Relaxed point defects in AsS (P21/c)

Each is one defect in a periodic cell, named by the atoms that it adds and removes. Nearby atoms may have rearranged, and its site needn't be the most stable one. Unless it was free, the lattice is the bulk crystal's, which may come from another functional.

One interstitial Ga atom (As32GaS32, charge +3), loosely relaxed in r2SCAN+rVV10:
65
Lattice="-3.9226 0 8.9225 -9.2777 0 -8.9596 0 -13.5751 0" pbc="T T T"
S -9.61 -10.447 -6.826
S -7.781 -7.063 -6.426
As -6.556 -11.943 -6.086
S -9.682 -0.102 -6
As -9.896 -6.999 -5.68
S -7.948 -3.856 -5.53
As -10.511 -11.735 -5.215
As -10.033 -4.492 -5.011
As -6.094 -8.959 -4.168
As -5.198 -1.897 -3.882
S -8.157 -9.593 -3.589
As -6.221 -6.408 -3.601
S -5.938 -13.415 -3.205
As -9.467 -1.616 -2.902
S -8.288 -6.302 -2.744
S -5.099 -9.809 -2.303
S -6.273 -2.98 -2.261
S -11.479 -9.938 -2.246
S -2.943 -13.257 -1.896
S -9.678 -13.179 -1.912
As -8.537 -8.317 -1.789
S -5.197 -6.525 -1.552
S -11.7 -6.706 -1.448
As -11.781 -13.292 -1.118
As -4.994 -13.264 -1.041
S -3.182 -2.895 -0.999
S -9.742 -2.811 -1.019
As -6.12 -8.428 -0.924
As -12.491 -8.69 -0.666
As -11.831 -2.232 -0.454
As -5.23 -2.215 -0.422
As -1.339 -11.281 0.322
As -7.942 -11.38 0.402
As -0.69 -4.887 0.508
As -7.408 -5.114 0.837
S -3.413 -10.689 0.946
As -1.391 -0.246 0.946
S -9.946 -10.66 1.067
S -1.537 -6.854 1.232
As -8.084 -0.272 1.159
Ga -6.514 -8.576 1.527
As -11.527 -5.028 1.513
As -4.921 -5.215 1.571
S -8.203 -7.041 1.808
S -10.2 -0.364 1.842
S -3.486 -0.33 1.783
S -1.69 -3.655 2.089
S -6.757 -10.674 2.237
S -8.214 -3.823 2.469
As -3.631 -11.911 2.825
S -5.04 -7.238 2.789
S -7.17 -0.014 3.233
S -4.966 -3.974 3.404
As -8.32 -11.948 4.221
As -6.875 -6.934 4.191
As -6.998 -4.4 4.255
As -3.142 -9.148 4.851
As -2.568 -1.833 5.064
S -5.242 -9.769 5.409
As -3.247 -6.622 5.453
S -3.457 -13.474 5.816
As -6.738 -1.729 6.049
S -5.413 -6.548 6.225
S -3.498 -3.099 6.668
As -5.577 -8.643 7.305

One interstitial Ga atom (As32GaS32, charge +1), loosely relaxed in r2SCAN+rVV10:
65
Lattice="-3.9226 0 8.9225 -9.2777 0 -8.9596 0 -13.5751 0" pbc="T T T"
As -7.598 -5.034 -7.338
S -9.663 -10.437 -6.805
S -7.706 -7.064 -6.358
As -6.506 -11.781 -6.098
S -9.67 -0.047 -5.887
As -9.793 -7.044 -5.539
S -7.899 -3.865 -5.448
As -10.574 -11.679 -5.173
As -9.947 -4.549 -4.845
As -5.985 -8.98 -4.123
As -5.38 -1.889 -3.902
S -8.05 -9.626 -3.55
As -6.077 -6.49 -3.396
S -6.212 -13.515 -3.133
As -9.539 -1.681 -2.886
S -8.166 -6.438 -2.584
S -11.57 -9.905 -2.305
S -4.999 -9.883 -2.316
S -6.294 -3.153 -2.292
S -3.098 -13.289 -1.981
S -9.703 -13.22 -1.93
As -8.341 -8.483 -1.643
As -1.692 -8.485 -1.618
S -11.65 -6.724 -1.402
S -5.078 -6.725 -1.383
As -11.79 -13.276 -1.105
As -5.178 -13.343 -1.144
S -3.207 -2.915 -1.067
S -9.809 -2.826 -0.974
As -12.509 -8.678 -0.675
As -5.951 -8.689 -0.686
As -5.266 -2.298 -0.494
As -11.877 -2.196 -0.373
As -1.306 -11.326 0.321
As -8.008 -11.267 0.366
As -7.18 -4.979 0.602
As -0.718 -4.907 0.65
S -3.406 -10.766 0.893
S -10.092 -10.663 0.91
As -1.31 -0.248 1.036
As -8.092 -0.15 1.129
S -8.159 -6.869 1.326
S -1.498 -6.88 1.398
As -4.792 -5.353 1.506
S -3.425 -0.359 1.819
S -10.182 -0.263 1.908
S -7.048 -10.372 2.18
S -7.979 -3.693 2.301
S -1.671 -3.7 2.289
Ga -5.724 -2.004 2.444
S -5.065 -7.347 2.481
As -3.681 -11.909 2.801
S -7.165 -13.438 3.19
As -7.153 -7.205 3.309
S -4.973 -4.302 3.544
As -8.107 -11.451 3.838
As -7.123 -4.746 4.125
As -3.255 -9.036 4.828
As -2.667 -1.874 5.138
S -5.334 -9.649 5.402
As -3.329 -6.538 5.539
S -3.51 -13.486 5.846
As -6.895 -1.731 5.954
S -5.429 -6.456 6.337
S -3.595 -3.085 6.782

One interstitial Ga atom (As32GaS32, charge -1), relaxed in r2SCAN+rVV10:
65
Lattice="-3.9226 0 8.9225 -9.2777 0 -8.9596 0 -13.5751 0" pbc="T T T"
S -9.698 -10.34 -6.631
S -7.734 -7.093 -6.387
S -6.633 -0.504 -5.962
S -9.82 -13.473 -5.766
As -6.172 -11.921 -5.605
As -9.822 -6.992 -5.564
S -7.799 -3.896 -5.498
As -10.805 -11.586 -5.073
As -9.879 -4.48 -4.903
As -5.988 -8.969 -4.191
As -5.195 -1.933 -3.659
S -8.047 -9.579 -3.532
As -6.047 -6.478 -3.456
As -9.622 -1.616 -3.062
S -6.034 -13.537 -2.917
S -8.117 -6.396 -2.601
S -4.958 -9.87 -2.414
S -11.585 -9.88 -2.27
S -9.937 -13.162 -2.174
S -6.095 -3.122 -1.984
S -2.907 -13.208 -1.872
As -8.266 -8.429 -1.624
As -1.699 -8.439 -1.583
S -5.025 -6.691 -1.456
S -11.644 -6.681 -1.427
S -9.846 -2.856 -1.18
As -11.888 -13.494 -0.953
As -4.976 -13.296 -0.936
S -2.989 -2.824 -0.906
As -5.841 -8.657 -0.738
As -12.508 -8.627 -0.66
As -11.991 -2.379 -0.675
As -5.037 -2.21 -0.231
As -7.97 -11.262 0.27
As -1.288 -11.178 0.444
As -7.776 -0.175 0.51
As -7.344 -4.921 0.62
As -0.641 -4.882 0.608
Ga -10.213 -0.056 0.791
S -3.402 -10.66 0.882
S -10.094 -11.082 1.108
As -1.317 -0.112 1.096
S -8.131 -6.886 1.393
S -1.524 -6.818 1.379
As -11.463 -5.083 1.534
As -4.923 -5.076 1.541
S -3.448 -0.282 1.752
S -6.945 -10.5 2.084
S -1.567 -3.621 2.223
S -8.249 -3.688 2.254
S -5.049 -7.101 2.552
S -7.003 -0.267 2.644
As -3.786 -11.895 2.815
As -7.121 -7.038 3.401
S -5.181 -3.912 3.438
As -7.571 -11.962 3.687
As -7.235 -4.529 4.071
As -2.718 -1.797 4.787
As -3.277 -9.013 4.855
S -3.701 -13.496 5.254
S -5.346 -9.621 5.448
As -3.355 -6.502 5.519
As -6.688 -1.659 6.098
S -5.443 -6.425 6.338
S -3.626 -3.149 6.407

One interstitial Ga atom (As32GaS32, atomic moments summing to 0.6 μB), loosely relaxed in r2SCAN+rVV10:
65
Lattice="-3.9226 0 8.9225 -9.2777 0 -8.9596 0 -13.5751 0" pbc="T T T"
S -9.628 -10.414 -6.682
S -7.726 -7.115 -6.408
S -6.73 -0.484 -5.987
S -9.902 -13.543 -5.778
As -6.233 -11.898 -5.586
As -9.811 -7.032 -5.582
S -7.78 -3.928 -5.498
As -10.742 -11.588 -5.105
As -9.857 -4.525 -4.909
As -6.002 -8.965 -4.172
As -5.227 -1.928 -3.686
S -8.065 -9.576 -3.527
As -6.04 -6.466 -3.464
As -9.553 -1.709 -3.073
S -6.073 -13.527 -2.952
S -8.113 -6.393 -2.614
S -4.976 -9.876 -2.397
S -11.586 -9.884 -2.297
S -9.813 -13.222 -2.206
S -6.136 -3.114 -2.016
S -2.942 -13.226 -1.88
As -8.285 -8.415 -1.627
As -1.698 -8.44 -1.606
S -5.035 -6.692 -1.459
S -11.656 -6.694 -1.438
As -11.851 -13.425 -1.203
S -9.812 -2.852 -1.149
As -5.015 -13.289 -0.967
S -3.041 -2.836 -0.907
As -12.508 -8.64 -0.675
As -5.865 -8.649 -0.733
As -11.931 -2.308 -0.632
As -5.089 -2.206 -0.252
As -7.946 -11.223 0.314
As -1.251 -11.249 0.409
As -7.316 -4.919 0.617
As -0.637 -4.885 0.61
As -7.729 -0.147 0.565
Ga -10.183 -13.552 0.803
S -3.342 -10.597 0.873
S -10.1 -11.068 1.109
As -1.416 -0.168 1.088
S -8.128 -6.875 1.387
S -1.511 -6.823 1.363
As -11.451 -5.1 1.527
As -4.902 -5.083 1.55
S -3.547 -0.214 1.793
S -6.959 -10.462 2.14
S -8.24 -3.662 2.224
S -1.556 -3.635 2.237
S -5.06 -7.098 2.562
S -7.023 -0.239 2.716
As -3.764 -11.76 2.751
As -7.138 -7.03 3.404
S -5.176 -3.905 3.439
As -7.619 -11.923 3.731
As -7.242 -4.513 4.045
As -3.285 -8.998 4.841
As -2.675 -1.882 4.893
S -5.352 -9.62 5.424
S -3.605 -13.561 5.539
As -3.357 -6.495 5.503
As -6.731 -1.687 6.096
S -5.443 -6.425 6.328
S -3.592 -3.186 6.498

One interstitial Ga atom (As32GaS32, charge +2, atomic moments summing to 0.6 μB), loosely relaxed in r2SCAN+rVV10:
65
Lattice="-3.9226 0 8.9225 -9.2777 0 -8.9596 0 -13.5751 0" pbc="T T T"
S -9.613 -10.464 -6.837
S -7.747 -7.04 -6.412
As -6.533 -11.916 -6.078
S -9.682 -0.098 -5.963
As -9.874 -6.992 -5.685
S -7.928 -3.843 -5.506
As -10.517 -11.721 -5.206
As -10.015 -4.492 -5.005
As -6.058 -8.941 -4.17
As -5.187 -1.905 -3.887
S -8.147 -9.563 -3.649
As -6.126 -6.425 -3.585
S -5.927 -13.416 -3.219
As -9.471 -1.61 -2.905
S -8.274 -6.289 -2.747
S -11.551 -9.921 -2.291
S -5.134 -9.837 -2.295
S -6.281 -2.978 -2.268
S -2.932 -13.29 -1.895
S -9.672 -13.167 -1.923
As -8.563 -8.294 -1.84
As -1.717 -8.617 -1.594
S -11.748 -6.708 -1.475
S -5.212 -6.583 -1.493
As -11.773 -13.274 -1.123
As -4.991 -13.286 -1.058
S -3.204 -2.92 -0.998
S -9.735 -2.79 -1.012
As -6.187 -8.474 -0.904
As -12.529 -8.682 -0.682
As -11.821 -2.207 -0.442
As -5.246 -2.22 -0.42
As -1.326 -11.332 0.316
As -7.917 -11.34 0.42
As -0.623 -4.852 0.512
S -3.401 -10.73 0.926
As -7.402 -5.162 0.855
As -1.385 -0.277 0.981
S -9.933 -10.638 1.071
S -1.464 -6.818 1.206
As -8.072 -0.24 1.154
As -4.899 -5.251 1.538
As -11.478 -5.007 1.537
Ga -6.399 -8.517 1.591
S -3.48 -0.351 1.812
S -10.189 -0.337 1.842
S -8.178 -7.067 1.867
S -1.661 -3.644 2.097
S -6.75 -10.643 2.254
S -8.193 -3.813 2.442
S -4.723 -7.315 2.496
As -3.631 -11.914 2.825
S -7.157 -0.024 3.23
S -4.977 -4.036 3.42
As -8.286 -11.938 4.214
As -7.151 -6.907 4.245
As -7.021 -4.433 4.252
As -3.268 -9.12 4.831
As -2.577 -1.835 5.074
S -5.344 -9.757 5.427
As -3.39 -6.604 5.45
S -3.46 -13.469 5.818
As -6.734 -1.769 6.047
S -5.518 -6.549 6.305
S -3.496 -3.088 6.691
